Relaxed structures: Cc Cu2GeSe3(010) on I-42d CuInS2(110)

1 cell of Cu2GeSe3(010) on 1 of CuInS2(110), with [001] along [1-11]; the film is strained by +0.6% and −1.1% in the plane and +0.1% along its normal. The learned potential PET-MAD placed the film on the substrate, for up to three pairs of terminations. DFT then relaxed up to 6 Å on each side of the interface, with the rest of the substrate held and the rest of the film rigid, and the same atoms of each slab alone.

The interface (28 Cu, 8 Ge, 12 In, 24 S and 24 Se atoms), relaxed in r2SCAN+rVV10:
96
Lattice="6.7768 0 0 -2.3177 6.3681 0 0 0 60.48" pbc="T T F"
S 1.046 3.769 7.556
S 5.702 0.843 7.68
In 1.35 5.997 8.289
Cu -0.854 2.984 8.357
Cu 2.058 3.312 9.539
S 4.342 3.916 9.626
In 0.067 0.03 9.706
S 2.329 0.976 9.846
S 1.138 4.064 11.531
In 5.593 3.179 11.64
Cu 1.089 6.367 11.64
S 5.591 0.704 11.765
S 2.187 0.704 13.477
Cu 0 0 13.59
In 2.23 3.184 13.59
S 4.546 4.072 13.703
S 5.705 0.888 15.421
In 3.388 0 15.533
Cu -1.159 3.184 15.533
S 1.028 3.888 15.646
S 4.416 3.888 17.364
In 0 0 17.477
Cu 2.23 3.184 17.477
S 2.316 0.888 17.59
S 1.157 4.072 19.308
Cu 3.388 0 19.42
In -1.159 3.184 19.42
S 5.575 0.704 19.533
S 2.187 0.704 21.251
Cu 0 0 21.364
In 2.23 3.184 21.364
S 4.546 4.072 21.477
S 5.705 0.888 23.195
In 3.388 0 23.308
Cu -1.159 3.184 23.308
S 1.028 3.888 23.42
S 4.406 3.883 25.124
Cu 2.227 3.159 25.237
In -2.312 6.361 25.232
S 2.32 0.869 25.384
S 1.149 4.062 27.059
In 5.612 3.172 27.165
S 5.57 0.699 27.272
Cu 1.045 6.36 27.255
Cu 0.033 0.011 29.064
S 2.212 0.703 29.106
In 2.223 3.224 29.125
S 4.528 4.097 29.193
Se 5.598 0.831 30.99
Ge 3.337 0.131 31.071
Cu 5.428 3.199 31.08
Se 0.919 4.064 31.206
Cu 6.645 0.104 32.99
Se 2.12 0.871 32.965
Se 4.371 4.093 33.023
Cu 2.173 3.235 33.111
Cu 3.296 0.2 34.918
Ge 5.439 3.19 34.928
Se 5.581 0.837 34.98
Se 0.965 4.126 34.972
Se 2.207 0.842 36.944
Cu 6.701 0.166 36.96
Ge 2.055 3.2 36.979
Se 4.363 4.113 36.95
Cu 3.292 0.081 38.929
Se 5.525 0.887 38.901
Cu 5.523 3.264 38.868
Se 0.978 4.072 38.898
Ge 6.602 0.016 40.822
Se 2.135 0.928 40.849
Cu 2.156 3.347 40.839
Se 4.438 4.025 40.853
Se 5.522 0.929 42.847
Se 1.048 4.026 42.841
Ge 3.214 0.016 42.875
Cu 5.543 3.35 42.857
Cu 6.682 0.08 44.764
Se 2.137 0.887 44.794
Cu 2.133 3.265 44.825
Se 4.366 4.071 44.798
Cu 3.314 0.163 46.735
Se 5.597 0.841 46.749
Ge 5.443 3.2 46.718
Se 0.977 4.112 46.745
Se 2.208 0.849 48.732
Se 4.364 4.099 48.747
Cu 6.699 0.17 48.757
Ge 2.039 3.207 48.775
Se 5.5 0.863 50.714
Cu 5.462 3.274 50.749
Se 0.959 4.096 50.668
Cu 3.179 0.167 50.821
Cu 2.521 2.957 52.005
Ge -2.055 6.203 52.137
Se 4.467 4.011 52.821
Se 2.194 0.815 52.923

The strained slab of Cc Cu2GeSe3(010) alone (16 Cu, 8 Ge and 24 Se atoms), relaxed in r2SCAN+rVV10:
48
Lattice="6.7768 0 0 -2.3177 6.3681 0 0 0 35.84" pbc="T T F"
Se 5.607 0.835 6.853
Se 1.113 4.001 6.971
Cu -0.849 2.974 7.734
Ge 1.353 6.207 7.652
Cu 6.567 0.146 8.933
Cu 2.114 3.257 9.029
Se 2.11 0.856 9.064
Se 4.367 4.092 9.101
Cu 3.318 0.159 11.015
Se 5.605 0.845 11.028
Ge 5.429 3.203 11.007
Se 0.977 4.097 11.016
Cu 6.701 0.166 13.035
Se 2.207 0.842 13.019
Se 4.363 4.113 13.025
Ge 2.055 3.2 13.053
Cu 5.523 3.264 14.943
Cu 3.292 0.081 15.004
Se 5.525 0.887 14.976
Se 0.978 4.072 14.972
Ge 6.602 0.016 16.896
Se 2.135 0.928 16.923
Cu 2.156 3.347 16.914
Se 4.438 4.025 16.927
Ge 3.214 0.016 18.949
Se 5.522 0.929 18.921
Cu 5.543 3.35 18.931
Se 1.048 4.026 18.915
Cu 6.682 0.08 20.839
Se 2.137 0.887 20.869
Cu 2.133 3.265 20.9
Se 4.366 4.071 20.872
Cu 3.314 0.163 22.81
Se 5.597 0.841 22.823
Ge 5.443 3.2 22.792
Se 0.977 4.112 22.82
Cu 6.699 0.17 24.831
Se 2.208 0.849 24.807
Ge 2.039 3.207 24.85
Se 4.364 4.099 24.821
Se 0.959 4.096 26.743
Se 5.5 0.863 26.789
Cu 5.462 3.274 26.823
Cu 3.179 0.167 26.896
Cu 2.521 2.957 28.079
Ge -2.055 6.203 28.212
Se 4.467 4.011 28.895
Se 2.194 0.815 28.998
